Relaxed surfaces of In3AsP2 (Imm2)

Miller indices refer to the conventional cell with roughly a = 4.2 Å, b = 12.7 Å, c = 6.0 Å. A slab's termination, or an adsorbate's site, needn't be the most stable one. Unless it was free, the lattice is the bulk crystal's, which may come from another functional.

A (010) slab (2 As, 6 In and 4 P atoms), relaxed in r2SCAN with the first 4 atoms held:
12
Lattice="4.2223 0 0 0 5.9729 0 0 0 24.8899" pbc="T T F"
In 0 1.523 11.345
P 2.111 2.983 11.385
As 0 0.008 13.505
In 2.111 4.42 13.505
As 2.111 3.175 6.908
In 0 1.852 7.629
In 2.111 4.46 9.246
P 0 5.937 9.304
P 2.111 2.955 15.625
In 0 1.491 15.732
In 2.111 4.898 17.249
P 0 0.138 17.914

A (100) slab (5 As, 15 In and 10 P atoms), relaxed in r2SCAN:
30
Lattice="5.9729 0 0 0 12.6705 0 0 0 22.7845" pbc="T T F"
As 5.908 0 6.86
P 5.908 4.209 6.988
P 5.908 8.461 6.988
In 1.215 2.141 7.625
In 1.134 6.335 7.592
In 1.215 10.53 7.625
In 4.574 0 9.167
In 4.64 4.175 9.224
In 4.64 8.495 9.224
P 3.118 2.111 9.292
As 3.12 6.335 9.273
P 3.118 10.56 9.292
As 0.074 0 11.392
In 1.637 2.144 11.392
P 0.09 4.207 11.392
In 1.539 6.335 11.392
P 0.09 8.463 11.392
In 1.637 10.527 11.392
P 3.118 2.111 13.493
As 3.12 6.335 13.512
P 3.118 10.56 13.493
In 4.574 0 13.617
In 4.64 4.175 13.561
In 4.64 8.495 13.561
In 1.215 2.141 15.16
In 1.134 6.335 15.192
In 1.215 10.53 15.16
P 5.908 4.209 15.797
P 5.908 8.461 15.797
As 5.908 0 15.925

A (010) slab (2 As, 6 In and 4 P atoms), relaxed in r2SCAN:
12
Lattice="4.2223 0 0 0 5.9729 0 0 0 24.9966" pbc="T T F"
P 2.111 3.058 6.988
In 0 1.831 7.626
In 2.111 4.313 9.227
As 0 5.87 9.372
P 2.111 2.901 11.405
In 0 1.435 11.545
In 2.111 4.421 13.452
P 0 5.888 13.592
As 2.111 2.883 15.624
In 0 1.327 15.77
In 2.111 4.817 17.371
P 0 0.071 18.008

A (132) slab (5 As, 15 In and 10 P atoms), relaxed in r2SCAN with the first 6 atoms held:
30
Lattice="7.3151 0 0 0.0014 10.3434 0 0 0 22.8741" pbc="T T F"
P 3.651 0.001 11.429
In 3.604 2.568 11.432
As 6.093 3.443 11.441
In 6.121 6.068 11.393
P 1.229 6.897 11.438
In 1.251 9.464 11.481
As 1.389 6.741 6.924
P 6.179 3.388 7.015
P 3.801 10.289 7.033
In 1.588 9.242 7.611
In 3.982 2.369 7.699
In 6.381 5.812 7.66
In 7.302 2.643 9.203
As 7.299 0.01 9.331
P 2.409 3.478 9.343
In 2.422 6.05 9.288
P 4.841 6.924 9.332
In 4.809 9.492 9.258
P 7.297 0.006 13.545
P 2.403 3.458 13.529
As 4.844 6.933 13.538
In 2.368 6.026 13.597
In 4.848 9.569 13.6
In 7.314 2.572 13.664
In 3.98 2.411 15.206
In 6.453 5.771 15.223
In 1.515 9.22 15.212
P 1.352 6.783 15.834
P 6.223 3.35 15.86
As 3.791 10.266 15.947

A (141) slab (5 As, 15 In and 10 P atoms), relaxed in r2SCAN with the first 12 atoms held:
30
Lattice="7.3146 0 0 1.2172 9.364 0 0 0 25.779" pbc="T T F"
In 6.045 8.755 10.835
P 2.435 5.392 11.045
In 7.338 4.716 11.611
P 3.655 1.436 11.835
In 1.243 0.815 12.461
As 6.101 6.822 12.611
In 3.608 6.216 13.167
P 7.312 2.853 13.377
In 4.901 2.177 13.944
P 2.435 8.261 14.168
In 7.338 7.64 14.793
As 3.664 4.283 14.943
P 1.514 5.652 7.338
As 2.247 3.425 7.638
In 6.547 6.031 8.35
P 5.048 8.034 8.573
In 0.358 2.164 8.918
In 2.733 7.1 9.142
P 5.959 3.891 9.596
In 3.503 3.323 10.053
As 1.327 9.253 10.191
In 1.164 3.527 15.558
P 4.858 0.339 15.711
In 3.661 9.097 16.361
P 7.332 5.653 16.505
In 4.815 5.616 16.823
In 6.607 0.495 17.54
As 1.442 1.906 17.588
In 1.331 7.193 18.03
P 3.826 7.317 18.302
